Relaxed structures from a DFT study of the aqueous cleavage of the Si-O bond of SiH2(OH)-OSiH3 (a cluster model of hydrogen silsesquioxane) by OH⁻; 3 further explicit waters

They can include metastable forms and fragments. Learned potentials proposed many of the starting structures.

The reactants' complex (13 H, 6 O and 2 Si atoms, charge -1, singlet), relaxed in B3LYP-D4 in a continuum of water:
21
pbc="F F F"
O -0.54 0.087 -0.881
Si -0.428 -1.28 -1.701
O 0.516 -2.397 -0.896
Si 1.384 -2.478 0.497
O -0.07 2.559 1.817
O -1.581 0.191 1.549
O -1.855 2.359 -1.361
O 1.558 1.575 -0.267
H -0.655 1.77 1.841
H 0.214 -1.107 -3.035
H -1.745 -1.948 -1.901
H 2.004 -3.822 0.572
H 2.451 -1.444 0.517
H 0.508 -2.275 1.679
H 0.586 2.316 1.127
H -1.178 -0.523 2.065
H -1.199 0.089 0.626
H -1.635 2.884 -0.578
H -1.378 1.494 -1.218
H 2.241 0.983 0.081
H 0.801 0.968 -0.531

The products' complex (13 H, 6 O and 2 Si atoms, charge -1, singlet), relaxed in B3LYP-D4 in a continuum of water:
21
pbc="F F F"
O -0.778 1.192 -1.409
Si -0.814 2.417 -0.324
O -0.358 -1.17 -0.486
Si -1.081 -2.475 -1.103
O 0.666 2.831 0.269
O -0.466 -0.592 2.087
O 2.26 -0.817 -0.525
O 1.86 0.851 1.654
H -0.632 0.242 -1.059
H -1.313 3.619 -1.028
H -1.709 2.051 0.806
H -2.147 -2.122 -2.092
H -0.125 -3.376 -1.818
H -1.741 -3.31 -0.052
H 1.144 2.144 0.815
H -1.225 -0.002 2.208
H -0.482 -0.837 1.112
H 1.269 -0.984 -0.565
H 2.467 -0.337 -1.341
H 1.05 0.377 1.962
H 2.152 0.297 0.89

An intermediate (13 H, 6 O and 2 Si atoms, charge -1, singlet), relaxed in B3LYP-D4 in a continuum of water:
21
pbc="F F F"
O -0.14 -1.206 0.872
Si 0.583 0.341 0.757
O 1.454 -0.208 -0.769
Si 3.033 -0.417 -1.094
O -2.936 1.349 1.334
O -0.64 -0.478 -2.579
O -0.392 0.933 2.132
O -2.593 -0.811 -0.442
H 0.272 -1.83 0.256
H 1.883 0.516 1.472
H -0.032 1.428 -0.052
H 3.805 0.855 -0.993
H 3.187 -0.933 -2.481
H 3.676 -1.391 -0.167
H -2.952 2.245 0.966
H -1.388 -0.544 -1.951
H 0.152 -0.391 -1.997
H -2.004 1.227 1.672
H -0.305 0.418 2.949
H -2.857 0.001 0.047
H -1.806 -1.107 0.067
